Relaxed crystal structures

NiPt2B (C2/m), relaxed in r2SCAN:
{"group": "C2/m", "cell": {"a": 5.772, "b": 7.595, "c": 5.217, "beta": 121.23}, "sites": [["Ni", "4g", 0, 0.1826, 0], ["Pt", "4h", 0, 0.3207, 0.5], ["Pt", "4i", 0.2466, 0, 0.7745], ["B", "4i", 0.1675, 0, 0.3278]]}

LaPt4B (P6/mmm), relaxed in PBE:
{"group": "P6/mmm", "cell": {"a": 5.53, "c": 7.708}, "sites": [["La", "1a", 0, 0, 0], ["La", "1b", 0, 0, 0.5], ["Pt", "2c", "1/3", "2/3", 0], ["B", "2d", "1/3", "2/3", 0.5], ["Pt", "6i", 0.5, 0, 0.3007]]}

Pt6Cu2B (Fm-3m), relaxed in PBE:
{"group": "Fm-3m", "cell": {"a": 8.031}, "sites": [["Cu", "8c", 0.25, 0.25, 0.25], ["Pt", "24e", 0.2582, 0, 0], ["B", "4a", 0, 0, 0]]}

Rh6Pt3B (P-31m), relaxed in r2SCAN:
{"group": "P-31m", "cell": {"a": 4.817, "c": 6.802}, "sites": [["B", "1a", 0, 0, 0], ["Rh", "6k", 0.35, 0, 0.1713], ["Pt", "1b", 0, 0, 0.5], ["Pt", "2d", "1/3", "2/3", 0.5]]}

Rh3Pt6B (P31m), relaxed in r2SCAN:
{"group": "P31m", "cell": {"a": 4.88, "c": 6.906}, "sites": [["B", "1a", 0, 0, 0.003], ["Rh", "3c", 0.3499, 0, 0.1695], ["Pt", "3c", 0.6562, 0, 0.8221], ["Pt", "1a", 0, 0, 0.4862], ["Pt", "2b", "1/3", "2/3", 0.4866]]}

Ru2Rh4Pt3B (C2/m), relaxed in r2SCAN:
{"group": "C2/m", "cell": {"a": 4.847, "b": 8.28, "c": 6.77, "beta": 90.55}, "sites": [["B", "2a", 0, 0, 0], ["Ru", "4i", 0.3575, 0, 0.1692], ["Rh", "8j", 0.8189, 0.1743, 0.1708], ["Pt", "2c", 0, 0, 0.5], ["Pt", "4h", 0, 0.3351, 0.5]]}

Pt9B (P-31m), relaxed in PBE:
{"group": "P-31m", "cell": {"a": 4.939, "c": 7.092}, "sites": [["B", "1a", 0, 0, 0], ["Pt", "6k", 0.3433, 0, 0.1757], ["Pt", "1b", 0, 0, 0.5], ["Pt", "2d", "1/3", "2/3", 0.5]]}

IrPt8B (P-31m), relaxed in PBE:
{"group": "P-31m", "cell": {"a": 4.9, "c": 7.16}, "sites": [["B", "1a", 0, 0, 0], ["Pt", "6k", 0.341, 0, 0.1786], ["Ir", "1b", 0, 0, 0.5], ["Pt", "2d", "1/3", "2/3", 0.5]]}

Pt9B (R3m), relaxed in PBE:
{"group": "R3m", "cell": {"a": 2.833, "c": 63.979}, "sites": [["B", "3a", 0, 0, 0.6667], ["Pt", "3a", 0, 0, 0.0228], ["Pt", "3a", 0, 0, 0.3934], ["Pt", "3a", 0, 0, 0.7625], ["Pt", "3a", 0, 0, 0.1313], ["Pt", "3a", 0, 0, 0.5], ["Pt", "3a", 0, 0, 0.8687], ["Pt", "3a", 0, 0, 0.2375], ["Pt", "3a", 0, 0, 0.6065], ["Pt", "3a", 0, 0, 0.9773]]}

Pt9B (R3m), relaxed in r2SCAN:
{"group": "R3m", "cell": {"a": 2.816, "c": 63.41}, "sites": [["B", "3a", 0, 0, 0.6667], ["Pt", "3a", 0, 0, 0.0229], ["Pt", "3a", 0, 0, 0.3935], ["Pt", "3a", 0, 0, 0.7626], ["Pt", "3a", 0, 0, 0.1314], ["Pt", "3a", 0, 0, 0.5], ["Pt", "3a", 0, 0, 0.8686], ["Pt", "3a", 0, 0, 0.2374], ["Pt", "3a", 0, 0, 0.6064], ["Pt", "3a", 0, 0, 0.9772]]}
